Relaxed point defects in Br2SeS3P2Zn8 (P-4)

Each is one defect in a periodic cell, named by the atoms that it adds and removes. Nearby atoms may have rearranged, and its site needn't be the most stable one. Unless it was free, the lattice is the bulk crystal's, which may come from another functional.

Zn in place of one S atom (Br8P8S11Se4Zn33, charge +3, atomic moments summing to 0.5 μB), relaxed in r2SCAN:
64
Lattice="11.1398 0 0 0 11.1398 0 0 0 11.1769" pbc="T T T"
Br 5.596 5.533 0.031
Se 8.375 8.331 0.021
Se 2.818 8.357 0.009
Br 5.578 11.129 0.011
Zn 1.92 1.042 1.221
Zn 9.323 4.465 1.164
Zn 7.041 1.49 1.622
Zn 4.029 4.07 1.639
Zn 7.041 7.048 1.555
Zn 1.535 7.107 1.627
Zn 9.601 9.672 1.623
Zn 4.097 9.6 1.664
P 8.317 0.006 2.792
S 5.559 2.793 2.847
P 2.772 5.583 2.788
S 11.132 8.384 2.823
P 8.387 5.572 2.929
S 5.61 8.284 2.882
P 2.84 11.073 2.907
Zn 10.053 4.025 3.799
Zn 6.832 9.908 4.047
Zn 4.311 1.235 4.063
Zn 6.752 4.347 4.058
Zn 4.262 6.778 4.073
Zn 9.841 6.99 4.108
Zn 1.268 9.891 4.053
Zn 1.506 4.565 4.322
Zn 9.605 0.895 4.371
Br 2.763 2.784 5.578
Br 8.386 2.809 5.598
S 5.561 5.575 5.588
S 11.071 5.629 5.639
Br 2.784 8.325 5.577
Br 8.354 8.37 5.604
S 0.05 11.096 5.641
S 5.566 11.12 5.576
Zn 4.366 4.274 7.11
Zn 6.753 6.859 7.133
Zn 4.339 9.847 7.119
Zn 6.731 1.154 7.195
Zn 1.238 1.275 7.172
Zn 1.321 6.896 7.196
Zn 9.93 9.84 7.178
Zn 9.899 4.361 7.268
P 0.002 2.793 8.317
P 5.587 2.768 8.293
S 2.816 5.54 8.327
P 5.56 8.361 8.344
S 2.794 11.129 8.324
S 8.313 5.6 8.36
P 0.013 8.337 8.353
S 8.364 11.107 8.351
Zn 4.117 1.525 9.499
Zn 9.668 1.535 9.486
Zn 1.498 4.008 9.497
Zn 7.024 4.023 9.518
Zn 4.096 7.102 9.547
Zn 9.65 7.116 9.534
Zn 1.519 9.58 9.531
Zn 7.03 9.585 9.578
Se 8.33 2.734 11.139
Se 2.822 2.8 11.138
Br 0.029 5.571 11.155
Br 0.008 11.121 11.157

Zn in place of one S atom (Br8P8S11Se4Zn33, charge -1, atomic moments summing to 0.5 μB), relaxed in r2SCAN:
64
Lattice="11.1398 0 0 0 11.1398 0 0 0 11.1769" pbc="T T T"
Se 8.316 2.751 0.029
Br 5.572 5.56 0.003
Br 5.628 0.014 0.062
Se 8.347 8.395 0.05
Zn 1.601 6.918 1.496
Zn 1.554 1.452 1.598
Zn 4.049 4.025 1.624
Zn 9.59 4.127 1.571
Zn 4.1 9.665 1.627
Zn 7.116 7.071 1.674
Zn 9.653 9.674 1.685
Zn 7.217 1.435 1.78
S 0.015 8.14 2.645
S 0.065 2.894 2.702
P 8.325 5.538 2.837
P 2.86 5.558 2.816
P 2.784 11.093 2.809
S 5.563 2.713 2.865
S 5.633 8.404 2.894
P 8.568 0.044 3.031
Zn 1.291 9.689 3.848
Zn 6.794 4.334 4.042
Zn 1.34 4.369 4.037
Zn 9.867 6.74 4.028
Zn 4.233 1.174 4.09
Zn 4.309 6.825 4.055
Zn 6.955 9.954 4.123
Zn 10.093 1.47 4.176
Zn 10.977 10.644 5.384
Br 2.757 2.768 5.557
Br 8.207 2.904 5.64
S 11.128 5.532 5.587
S 5.55 5.562 5.575
Br 8.352 8.238 5.61
Br 2.828 8.262 5.574
S 5.562 11.108 5.599
Zn 0.075 1.72 6.378
Zn 6.753 1.26 7.12
Zn 4.32 4.237 7.053
Zn 1.202 6.843 7.09
Zn 6.75 6.846 7.109
Zn 9.844 4.389 7.229
Zn 4.304 9.886 7.195
Zn 9.923 9.825 7.367
S 2.708 11.137 8.246
P 5.535 2.767 8.32
S 2.786 5.534 8.283
P 5.566 8.358 8.329
P 11.063 2.809 8.352
S 8.275 5.61 8.405
P 0.04 8.269 8.445
S 8.284 11.123 8.39
Zn 4.018 1.457 9.418
Zn 9.601 1.532 9.549
Zn 1.536 3.965 9.478
Zn 4.084 7.088 9.495
Zn 1.561 9.614 9.511
Zn 6.982 4.004 9.575
Zn 9.634 7.098 9.624
Zn 6.974 9.607 9.619
Se 2.824 2.735 11.134
Br 0.023 5.476 11.099
Se 2.852 8.344 11.164
Br 0.002 11.128 11.165

Zn in place of one S atom (Br8P8S11Se4Zn33, charge -3, atomic moments summing to 0.5 μB), loosely relaxed in r2SCAN:
64
Lattice="11.1398 0 0 0 11.1398 0 0 0 11.1769" pbc="T T T"
Se 2.646 2.7 0.057
Zn 4.04 4 1.527
Zn 7.24 1.472 1.627
Zn 10.144 3.805 1.589
Zn 1.645 7.093 1.567
Zn 9.602 9.595 1.561
Zn 3.915 9.863 1.713
Zn 7.159 6.975 1.772
Zn 0.762 2.004 2.17
P 2.555 0.247 2.747
P 8.52 5.37 2.73
P 2.987 5.646 2.719
S 5.61 2.735 2.798
S 0.039 8.302 2.783
S 5.534 8.405 2.785
P 8.336 11.006 2.829
Zn 1.318 4.457 3.645
Zn 10.06 0.976 3.843
Zn 10.544 3.223 3.925
Zn 4.207 1.196 4.001
Zn 6.927 4.312 3.999
Zn 9.947 6.636 3.994
Zn 4.393 6.821 4.043
Zn 1.323 9.916 3.981
Zn 6.79 9.891 4.043
Br 8.364 8.288 5.547
Br 2.891 2.763 5.637
S 5.625 5.562 5.559
Br 2.844 8.335 5.568
S 0.027 10.94 5.624
S 5.517 11.118 5.562
S 0.137 5.723 5.654
Br 8.126 2.793 5.768
Zn 1.196 1.243 7.034
Zn 10.02 4.301 6.993
Zn 6.68 1.261 7.146
Zn 4.363 4.289 7.095
Zn 6.821 6.832 7.124
Zn 9.878 9.8 7.142
Zn 4.327 9.861 7.128
Zn 1.22 6.941 7.229
S 2.774 0.005 8.309
P 0.015 2.768 8.263
S 8.399 5.533 8.28
S 2.816 5.584 8.32
P 5.581 8.347 8.312
S 8.314 11.119 8.293
P 5.512 2.78 8.375
P 11.118 8.396 8.422
Zn 9.662 1.525 9.495
Zn 1.535 3.974 9.51
Zn 7.075 3.995 9.509
Zn 9.653 7.07 9.545
Zn 3.996 1.604 9.598
Zn 4.109 7.105 9.552
Zn 7.039 9.601 9.559
Zn 1.427 9.69 9.594
Br 5.603 0.01 11.136
Se 8.41 2.802 11.129
Br 5.602 5.54 11.104
Br 0.114 5.649 11.053
Se 2.852 8.46 11.142
Br 11.056 11.092 11.107
Se 8.308 8.268 11.163

Zn in place of one S atom (Br8P8S11Se4Zn33, charge -5, atomic moments summing to 0.4 μB), relaxed in r2SCAN:
64
Lattice="11.1398 0 0 0 11.1398 0 0 0 11.1769" pbc="T T T"
Se 2.596 2.726 0.117
Zn 7.1 1.457 1.569
Zn 4.028 3.996 1.588
Zn 1.561 7.1 1.587
Zn 9.608 9.532 1.567
Zn 7.028 7.181 1.745
Zn 3.964 9.758 1.693
Zn 9.267 3.764 2.006
Zn 1.32 1.951 2.527
P 3.141 5.81 2.618
P 8.255 10.988 2.69
S 5.551 2.723 2.825
S 11.132 8.285 2.788
P 2.718 0.078 2.875
P 8.165 5.627 2.881
S 5.538 8.523 2.915
Zn 9.999 1.217 3.056
Zn 1.485 4.477 3.3
Zn 10.389 5.85 3.58
Zn 10.774 3.226 3.775
Zn 1.129 9.987 3.97
Zn 4.289 1.164 4.105
Zn 6.774 4.332 4.137
Zn 4.375 6.902 4.156
Zn 6.91 9.953 4.191
S 0.413 5.811 5.641
Br 8.324 8.345 5.594
Br 2.854 8.415 5.641
S 11.086 11.026 5.632
Br 2.999 2.708 5.717
Br 7.977 2.713 5.654
S 5.525 5.609 5.68
S 5.559 11.116 5.669
Zn 10.828 3.654 6.087
Zn 1.188 1.126 7.118
Zn 9.883 9.805 7.118
Zn 6.67 1.344 7.199
Zn 4.316 4.313 7.197
Zn 6.853 6.833 7.21
Zn 4.342 9.833 7.17
Zn 1.188 6.977 7.337
P 0.05 2.792 8.212
S 8.398 5.505 8.238
S 8.305 0.018 8.32
S 2.793 5.612 8.433
P 5.584 8.35 8.364
S 2.808 11.127 8.368
P 5.49 2.824 8.465
P 11.063 8.433 8.499
Zn 9.655 1.596 9.417
Zn 7.079 4.111 9.479
Zn 9.608 6.974 9.501
Zn 3.939 1.649 9.627
Zn 1.459 4.008 9.558
Zn 4.126 7.118 9.609
Zn 7.053 9.62 9.552
Zn 1.393 9.737 9.632
Br 5.507 0 11.122
Br 11.032 0.035 11.125
Se 8.332 2.79 11.095
Br 0.026 5.602 11.094
Br 5.622 5.596 11.113
Se 8.301 8.271 11.133
Se 2.804 8.465 11.149

Zn in place of one Se atom (Br8P8S12Se3Zn33, charge +2), relaxed in r2SCAN:
64
Lattice="11.1398 0 0 0 11.1398 0 0 0 11.1769" pbc="T T T"
Br 0.043 0.038 0.029
Zn 2.757 2.799 0.019
Br 5.535 5.518 0.031
Se 2.788 8.352 0.003
Zn 7.147 1.461 1.607
Zn 9.577 4.116 1.614
Zn 1.527 7.057 1.612
Zn 4.043 9.651 1.609
Zn 7.123 7.084 1.664
Zn 9.588 9.63 1.668
Zn 1.326 1.338 1.871
Zn 4.242 4.232 1.88
P 2.853 0.019 2.843
P 2.724 5.556 2.847
P 8.372 5.593 2.846
S 0.018 8.347 2.838
S 5.55 8.356 2.839
P 8.337 11.121 2.848
S 5.631 2.749 2.872
S 11.083 2.812 2.881
Zn 4.287 6.785 4.03
Zn 1.283 9.923 4.023
Zn 4.31 1.245 4.113
Zn 9.797 1.205 4.091
Zn 1.259 4.333 4.106
Zn 6.914 4.352 4.081
Zn 9.87 6.802 4.075
Zn 6.833 9.906 4.064
Br 2.777 8.352 5.544
Br 2.791 2.775 5.579
Br 8.364 2.79 5.633
S 0 5.565 5.614
S 5.573 5.565 5.558
Br 8.362 8.349 5.583
S 0.004 11.133 5.561
S 5.578 11.138 5.609
Zn 1.231 1.262 7.065
Zn 4.326 4.314 7.064
Zn 6.795 6.837 7.101
Zn 1.2 6.914 7.091
Zn 4.371 9.804 7.093
Zn 9.903 9.876 7.108
Zn 6.773 1.284 7.152
Zn 9.924 4.292 7.153
S 8.356 0.021 8.325
P 0.022 2.727 8.335
P 5.552 2.857 8.332
S 2.807 5.623 8.288
S 8.346 5.551 8.326
P 5.593 8.338 8.328
P 11.117 8.379 8.333
S 2.754 11.079 8.284
Zn 4.238 1.318 9.28
Zn 1.347 4.239 9.328
Zn 9.613 7.132 9.502
Zn 7.075 9.597 9.515
Zn 9.651 1.529 9.558
Zn 7.056 4.048 9.573
Zn 4.103 7.143 9.556
Zn 1.455 9.578 9.572
Br 5.53 0.034 11.142
Br 0.046 5.535 11.149
Se 8.366 2.786 11.17
Se 8.356 8.36 11.175

Zn in place of one Se atom (Br8P8S12Se3Zn33, charge +4), relaxed in r2SCAN:
64
Lattice="11.1398 0 0 0 11.1398 0 0 0 11.1769" pbc="T T T"
Se 8.363 2.83 0.019
Br 5.539 5.515 0.044
Se 8.368 8.344 0.029
Br 0.055 0.099 0.145
Se 2.83 8.311 0.053
Zn 7.167 1.463 1.617
Zn 9.572 4.155 1.64
Zn 4.081 9.637 1.628
Zn 1.542 7.044 1.652
Zn 7.103 7.066 1.676
Zn 9.505 9.488 1.815
Zn 4.354 4.311 1.965
Zn 1.302 1.342 2.119
S 5.678 2.753 2.898
S 11.058 2.865 2.941
P 2.749 5.556 2.871
P 8.373 5.613 2.88
S 0.047 8.325 2.889
S 5.567 8.355 2.867
P 2.885 11.135 2.858
P 8.353 11.127 2.857
Zn 1.336 9.898 4.044
Zn 4.356 1.229 4.074
Zn 9.793 1.22 4.094
Zn 1.265 4.375 4.115
Zn 6.912 4.383 4.111
Zn 4.294 6.793 4.061
Zn 9.869 6.809 4.115
Zn 6.865 9.894 4.063
S 11.135 11.108 5.541
S 5.612 0.018 5.596
Br 2.843 2.792 5.565
S 0.018 5.579 5.646
S 5.588 5.591 5.596
Br 2.804 8.362 5.595
Br 8.367 8.354 5.614
Br 8.4 2.8 5.651
Zn 1.225 1.388 6.796
Zn 4.55 9.658 6.931
Zn 9.759 4.436 7.047
Zn 6.775 1.323 7.123
Zn 4.366 4.325 7.095
Zn 1.226 6.938 7.1
Zn 6.804 6.86 7.125
Zn 9.897 9.871 7.103
S 8.329 0.01 8.289
P 11.133 2.771 8.275
P 5.578 2.861 8.346
S 2.83 5.642 8.275
P 11.099 8.371 8.328
S 2.707 0.014 8.402
S 8.33 5.578 8.392
P 5.607 8.333 8.405
Zn 1.205 4.454 9.229
Zn 4.442 1.212 9.293
Zn 9.397 1.663 9.424
Zn 1.128 1.236 9.506
Zn 7.024 4.073 9.623
Zn 4.123 7.097 9.603
Zn 9.642 7.13 9.559
Zn 1.532 9.362 9.569
Zn 7.101 9.604 9.569
Br 5.58 0.015 11.175
Br 0.059 5.517 11.153

Zn in place of one Se atom (Br8P8S12Se3Zn33, charge -2), relaxed in r2SCAN:
64
Lattice="11.1398 0 0 0 11.1398 0 0 0 11.1769" pbc="T T T"
Se 8.351 2.755 0.021
Br 5.595 11.088 0.011
Br 10.954 5.692 0.079
Zn 2.539 4.243 0.884
Zn 7.077 6.981 1.556
Zn 3.997 9.727 1.619
Zn 9.601 9.679 1.594
Zn 7.045 1.478 1.692
Zn 9.587 4.085 1.653
Zn 1.465 7.118 1.691
Zn 1.775 1.746 1.98
S 5.511 2.752 2.823
P 2.685 5.522 2.783
P 8.307 5.546 2.844
S 5.553 8.314 2.785
P 8.351 11.122 2.83
S 11.074 8.383 2.904
S 11.053 2.79 2.998
P 2.79 11.089 3.003
Zn 4.306 6.68 3.91
Zn 6.792 4.251 3.966
Zn 6.844 9.869 3.991
Zn 4.389 1.188 4.062
Zn 9.791 1.195 4.115
Zn 1.201 4.402 4.1
Zn 9.806 6.757 4.061
Zn 1.256 9.89 4.132
S 5.611 5.573 5.514
Br 2.827 8.211 5.508
Br 2.791 2.79 5.578
Br 8.426 2.792 5.64
S 11.087 5.58 5.644
Br 8.366 8.343 5.59
S 5.665 11.088 5.592
S 11.103 11.13 5.627
Zn 4.403 4.305 7.045
Zn 4.392 9.75 7.012
Zn 1.191 1.289 7.139
Zn 6.869 1.267 7.105
Zn 6.797 6.816 7.118
Zn 1.234 6.857 7.109
Zn 9.922 9.863 7.183
Zn 10.017 4.257 7.268
S 2.771 10.973 8.078
P 5.614 2.773 8.235
S 2.888 5.647 8.196
S 8.354 5.529 8.336
P 11.136 8.322 8.336
P 5.624 8.356 8.328
S 8.412 0.04 8.373
P 0.2 2.845 8.496
Zn 3.92 1.6 9.221
Zn 9.627 7.105 9.549
Zn 1.489 9.601 9.509
Zn 9.776 1.574 9.601
Zn 6.997 4.009 9.581
Zn 4.165 7.096 9.563
Zn 7.036 9.666 9.567
Zn 1.973 4.031 9.655
Zn 2.613 2.111 11.023
Br 5.571 5.54 11.131
Se 2.78 8.349 11.174
Se 8.33 8.365 11.165
Br 0.003 11.055 11.155

Zn in place of one Se atom (Br8P8S12Se3Zn33, charge -4), relaxed in r2SCAN:
64
Lattice="11.1398 0 0 0 11.1398 0 0 0 11.1769" pbc="T T T"
Se 8.322 2.79 0.012
Br 10.999 5.63 0.014
Br 5.65 11.025 0.073
Zn 2.976 3.681 0.773
Zn 7.082 6.989 1.61
Zn 9.54 9.649 1.616
Zn 4.009 9.7 1.642
Zn 7.034 1.499 1.709
Zn 9.619 4.051 1.66
Zn 1.558 7.035 1.684
Zn 1.898 1.739 1.773
P 2.83 5.38 2.575
S 5.561 8.315 2.823
S 11.112 8.364 2.844
S 11.084 2.735 2.933
S 5.578 2.751 2.948
P 8.333 5.532 2.854
P 8.325 11.119 2.854
P 2.787 11.098 2.976
Zn 1.292 4.382 3.928
Zn 4.215 6.648 3.869
Zn 9.857 6.767 4.009
Zn 6.802 9.901 4.035
Zn 4.354 1.201 4.096
Zn 9.805 1.208 4.085
Zn 6.831 4.271 4.053
Zn 1.261 9.892 4.117
S 0.024 5.568 5.526
S 5.574 5.598 5.527
Br 2.827 8.243 5.505
Br 8.356 2.735 5.623
Br 2.799 2.798 5.606
Br 8.373 8.342 5.572
S 5.605 11.096 5.642
S 11.095 11.122 5.615
Zn 9.949 4.295 7.091
Zn 4.387 4.352 7.12
Zn 1.24 6.847 7.067
Zn 6.739 6.862 7.108
Zn 4.233 9.845 7.1
Zn 1.179 1.275 7.184
Zn 6.749 1.264 7.194
Zn 9.895 9.874 7.181
S 2.795 5.62 8.24
P 5.612 2.856 8.323
S 8.393 5.633 8.255
P 0 8.325 8.296
P 5.552 8.397 8.304
S 2.725 11.095 8.258
S 8.33 -0.001 8.37
P 0.032 2.873 8.357
Zn 9.682 1.594 9.538
Zn 7.109 4.112 9.486
Zn 4.085 7.116 9.507
Zn 1.469 9.614 9.489
Zn 9.697 7.1 9.566
Zn 6.988 9.606 9.609
Zn 1.781 3.848 9.754
Zn 4.498 2.641 10.375
Zn 2.368 1.586 10.588
Br 5.667 5.712 11.066
Br 10.911 10.965 11.09
Se 8.335 8.306 11.168
Se 2.768 8.369 11.168

Zn in place of one Se atom (Br8P8S12Se3Zn33, charge +1, atomic moments summing to 0.5 μB), relaxed in r2SCAN:
64
Lattice="11.1398 0 0 0 11.1398 0 0 0 11.1769" pbc="T T T"
Se 2.79 8.365 0.001
Br 0.095 0.085 0.057
Br 5.48 5.478 0.052
Zn 7.093 1.422 1.559
Zn 9.614 4.13 1.571
Zn 1.512 7.029 1.573
Zn 7.107 7.045 1.625
Zn 4.093 9.695 1.558
Zn 9.595 9.665 1.63
Zn 1.654 1.672 2.017
Zn 3.897 3.909 1.971
P 8.377 5.577 2.815
S 11.138 8.335 2.801
S 5.574 8.364 2.809
P 8.336 11.138 2.825
S 5.615 2.72 2.893
S 11.09 2.859 2.928
P 2.715 5.591 2.888
P 2.865 11.117 2.878
Zn 6.899 4.348 4.034
Zn 4.305 6.814 4.007
Zn 1.261 9.896 3.991
Zn 6.858 9.899 4.045
Zn 4.361 1.167 4.139
Zn 9.8 1.231 4.058
Zn 1.202 4.429 4.146
Zn 9.834 6.82 4.058
S 5.616 5.613 5.523
S 11.102 11.094 5.52
Br 2.794 2.775 5.586
Br 8.369 2.792 5.618
Br 2.786 8.349 5.555
Br 8.36 8.349 5.589
S 5.629 11.1 5.642
S 11.083 5.623 5.658
Zn 1.166 1.211 7.036
Zn 4.404 4.36 7.038
Zn 1.223 6.913 7.129
Zn 6.808 6.852 7.123
Zn 4.365 9.809 7.123
Zn 9.898 9.86 7.121
Zn 6.814 1.266 7.171
Zn 9.892 4.308 7.184
S 2.728 11.082 8.241
P 11.12 2.705 8.3
P 5.593 2.856 8.284
S 2.848 5.616 8.271
S 8.336 5.564 8.369
P 5.583 8.332 8.351
P 11.13 8.381 8.357
S 8.367 11.137 8.358
Zn 3.891 1.67 9.153
Zn 1.577 3.992 9.23
Zn 9.655 7.108 9.538
Zn 9.678 1.493 9.61
Zn 7.005 4.074 9.618
Zn 4.149 7.1 9.618
Zn 1.422 9.631 9.615
Zn 7.041 9.605 9.552
Br 5.518 0.062 11.127
Br 0.12 5.445 11.116
Zn 2.787 2.719 11.166
Se 8.355 2.786 11.169
Se 8.361 8.351 11.173

Zn in place of one Se atom (Br8P8S12Se3Zn33, charge +3, atomic moments summing to 0.5 μB), relaxed in r2SCAN:
64
Lattice="11.1398 0 0 0 11.1398 0 0 0 11.1769" pbc="T T T"
Br 5.539 5.52 0.032
Se 2.8 8.329 0.014
Se 8.354 8.356 0.018
Zn 7.148 1.459 1.608
Zn 9.557 4.12 1.624
Zn 1.541 7.043 1.625
Zn 4.06 9.637 1.611
Zn 7.107 7.064 1.673
Zn 9.531 9.534 1.766
Zn 4.341 4.308 1.945
Zn 1.333 1.348 1.958
P 2.866 0.004 2.834
S 5.558 8.358 2.849
S 5.657 2.748 2.892
S 11.078 2.834 2.881
P 2.742 5.558 2.864
P 8.366 5.589 2.865
S 0.032 8.323 2.863
P 8.343 11.128 2.855
Zn 1.31 9.911 4.017
Zn 4.314 1.242 4.089
Zn 9.8 1.231 4.082
Zn 1.273 4.33 4.101
Zn 6.919 4.351 4.115
Zn 4.283 6.803 4.058
Zn 9.866 6.788 4.093
Zn 6.837 9.906 4.066
S 11.135 11.119 5.537
S 5.576 0.009 5.605
Br 2.795 2.766 5.584
S 0.021 5.558 5.617
S 5.576 5.572 5.578
Br 8.355 8.342 5.593
Br 2.791 8.37 5.575
Br 8.405 2.794 5.673
Zn 1.242 1.257 6.959
Zn 4.347 4.312 7.083
Zn 9.882 4.37 7.118
Zn 6.794 6.838 7.114
Zn 1.209 6.917 7.084
Zn 4.43 9.767 7.053
Zn 9.895 9.864 7.087
Zn 6.756 1.279 7.16
P 0.006 2.697 8.32
P 5.554 2.848 8.345
S 2.801 5.619 8.271
P 11.095 8.36 8.317
S 2.736 11.112 8.344
S 8.334 11.13 8.306
S 8.348 5.552 8.361
P 5.592 8.329 8.363
Zn 1.283 4.343 9.318
Zn 4.253 1.397 9.437
Zn 9.53 1.529 9.522
Zn 9.62 7.128 9.538
Zn 7.035 4.051 9.591
Zn 4.101 7.107 9.563
Zn 1.468 9.472 9.561
Zn 7.049 9.608 9.56
Zn 1.663 1.752 9.844
Br 0.046 5.511 11.148
Br 5.54 0.034 11.162
Br 0.077 0.09 11.17
Se 8.358 2.794 11.175

Zn in place of one Se atom (Br8P8S12Se3Zn33, charge -1, atomic moments summing to 0.6 μB), relaxed in r2SCAN:
64
Lattice="11.1398 0 0 0 11.1398 0 0 0 11.1769" pbc="T T T"
Se 8.359 2.757 0
Br 11.061 5.622 0.041
Zn 2.547 4.117 1.095
Zn 9.563 4.108 1.62
Zn 7.084 6.999 1.562
Zn 4.036 9.732 1.558
Zn 9.604 9.715 1.589
Zn 7.051 1.522 1.69
Zn 1.47 7.17 1.685
Zn 1.673 1.77 2.048
P 8.342 0.01 2.817
S 5.484 2.779 2.789
P 2.675 5.589 2.81
P 8.321 5.567 2.848
S 5.554 8.34 2.769
S 11.068 8.407 2.885
P 2.823 11.128 2.92
S 11.025 2.839 3.019
Zn 6.778 4.27 3.94
Zn 4.338 6.713 3.921
Zn 6.853 9.882 3.984
Zn 4.396 1.222 4.059
Zn 9.764 1.204 4.131
Zn 1.189 4.459 4.127
Zn 9.806 6.791 4.078
Zn 1.263 9.925 4.071
S 5.595 5.56 5.519
Br 2.796 8.224 5.496
Br 2.772 2.801 5.567
Br 8.408 2.801 5.639
Br 8.354 8.351 5.594
S 5.651 11.094 5.569
S 11.121 11.135 5.596
S 11.082 5.612 5.675
Zn 4.394 9.735 6.98
Zn 1.215 1.271 7.115
Zn 6.856 1.256 7.1
Zn 4.392 4.288 7.058
Zn 6.798 6.792 7.116
Zn 9.939 9.851 7.149
Zn 1.253 6.837 7.173
Zn 9.99 4.268 7.257
S 2.785 10.965 8.077
P 5.607 2.76 8.245
S 2.865 5.566 8.302
P 0.003 8.334 8.347
P 5.608 8.333 8.305
S 8.399 -0.001 8.35
S 8.353 5.527 8.353
P 0.154 2.797 8.459
Zn 3.986 1.499 9.233
Zn 9.645 7.097 9.546
Zn 1.493 9.611 9.514
Zn 9.738 1.531 9.58
Zn 6.985 4.009 9.584
Zn 4.169 7.087 9.568
Zn 7.045 9.606 9.552
Zn 1.821 3.938 9.667
Zn 2.721 2.059 11.061
Br 5.545 5.535 11.143
Br 0.075 0.004 11.171
Se 2.788 8.354 11.162
Se 8.368 8.356 11.172
Br 5.634 11.079 11.162

Zn in place of one Se atom (Br8P8S12Se3Zn33, charge -3, atomic moments summing to 0.5 μB), relaxed in r2SCAN:
64
Lattice="11.1398 0 0 0 11.1398 0 0 0 11.1769" pbc="T T T"
Se 8.354 2.773 0.012
Br 11.005 5.643 0.023
Se 8.312 8.318 0.008
Se 2.765 8.35 0
Br 5.626 11.071 0.043
Zn 2.825 3.753 0.78
Zn 7.056 6.99 1.612
Zn 3.982 9.737 1.618
Zn 7.048 1.468 1.687
Zn 9.612 4.077 1.652
Zn 1.53 6.997 1.674
Zn 9.55 9.614 1.652
Zn 1.743 1.746 1.826
P 2.819 5.375 2.616
S 5.535 8.346 2.8
S 5.553 2.745 2.865
P 8.33 5.547 2.85
S 11.123 8.333 2.869
P 8.332 11.112 2.863
S 11.054 2.766 2.979
P 2.761 11.13 2.964
Zn 4.243 6.67 3.852
Zn 6.81 4.266 3.99
Zn 1.292 4.389 3.988
Zn 6.791 9.903 4.035
Zn 4.35 1.215 4.073
Zn 9.786 1.203 4.125
Zn 9.849 6.751 4.052
Zn 1.259 9.891 4.115
S 5.594 5.613 5.487
Br 2.819 8.24 5.485
Br 2.805 2.786 5.603
S 0.026 5.558 5.573
Br 8.37 8.348 5.573
S 5.588 11.103 5.636
S 11.1 11.119 5.624
Br 8.378 2.764 5.656
Zn 4.388 4.373 7.043
Zn 1.239 6.873 7.074
Zn 6.777 6.851 7.092
Zn 4.272 9.807 7.108
Zn 1.208 1.238 7.173
Zn 6.751 1.258 7.188
Zn 10.024 4.277 7.181
Zn 9.897 9.87 7.183
S 2.822 5.632 8.219
S 2.758 11.065 8.244
P 5.681 2.94 8.261
S 8.431 5.626 8.262
P 11.133 8.328 8.314
P 5.582 8.364 8.317
S 8.343 0.018 8.367
P 0.127 2.822 8.431
Zn 7.157 4.132 9.519
Zn 4.109 7.103 9.538
Zn 1.496 9.592 9.479
Zn 9.732 1.552 9.578
Zn 9.675 7.12 9.583
Zn 6.997 9.625 9.604
Zn 1.854 3.906 9.706
Zn 4.275 2.666 10.029
Zn 2.373 1.521 10.705
Br 5.646 5.626 11.09
Br 10.948 10.945 11.129

Zn in place of one P atom (Br8P7S12Se4Zn33, charge +1), relaxed in r2SCAN:
64
Lattice="11.1398 0 0 0 11.1398 0 0 0 11.1769" pbc="T T T"
Se 2.853 8.287 0.032
Se 8.304 8.426 0.044
Br 11.1 5.718 0.075
Br 0.045 10.985 0.07
Zn 7.168 1.482 1.532
Zn 3.975 4.088 1.536
Zn 1.532 1.549 1.62
Zn 9.61 4.014 1.619
Zn 7.103 7.023 1.635
Zn 4.037 9.696 1.63
Zn 1.566 7.077 1.713
Zn 9.575 9.649 1.728
S 5.573 2.782 2.718
P 2.777 0.057 2.802
P 2.789 5.532 2.842
P 8.367 5.513 2.8
S 5.568 8.356 2.82
P 8.354 0.056 2.859
S 0.004 2.781 2.881
S 11.138 8.347 2.883
Zn 4.255 1.298 4.031
Zn 6.861 4.293 4.011
Zn 9.869 6.723 4.034
Zn 4.325 6.754 4.005
Zn 1.263 9.979 4.013
Zn 6.796 9.974 3.994
Zn 9.786 1.306 4.133
Zn 1.362 4.275 4.106
S 5.54 0.038 5.54
S 5.602 5.537 5.539
Br 8.326 8.274 5.508
Br 2.823 8.409 5.506
S 0.095 5.611 5.588
S 11.059 11.081 5.586
Br 2.738 2.758 5.667
Br 8.454 2.821 5.722
Zn 4.369 4.246 7.043
Zn 1.319 6.989 7.035
Zn 9.812 9.71 7.023
Zn 6.758 1.331 7.052
Zn 6.766 6.841 7.073
Zn 4.362 9.871 7.07
Zn 10.289 4.84 7.524
Zn 0.789 0.681 7.569
S 2.871 5.67 8.215
S 8.25 11.01 8.201
P 5.568 2.794 8.334
P 0 8.357 8.325
P 5.566 8.356 8.283
S 8.34 5.65 8.389
S 2.791 11.059 8.378
Zn 11.133 2.775 8.549
Zn 9.747 0.983 9.49
Zn 4 1.613 9.489
Zn 7.121 3.968 9.519
Zn 1.366 4.558 9.504
Zn 4.169 7.099 9.549
Zn 9.606 7.228 9.597
Zn 1.533 9.485 9.601
Zn 6.961 9.601 9.568
Se 8.611 2.667 10.978
Se 2.545 2.89 10.989
Br 5.545 0.057 11.141
Br 5.612 5.5 11.147
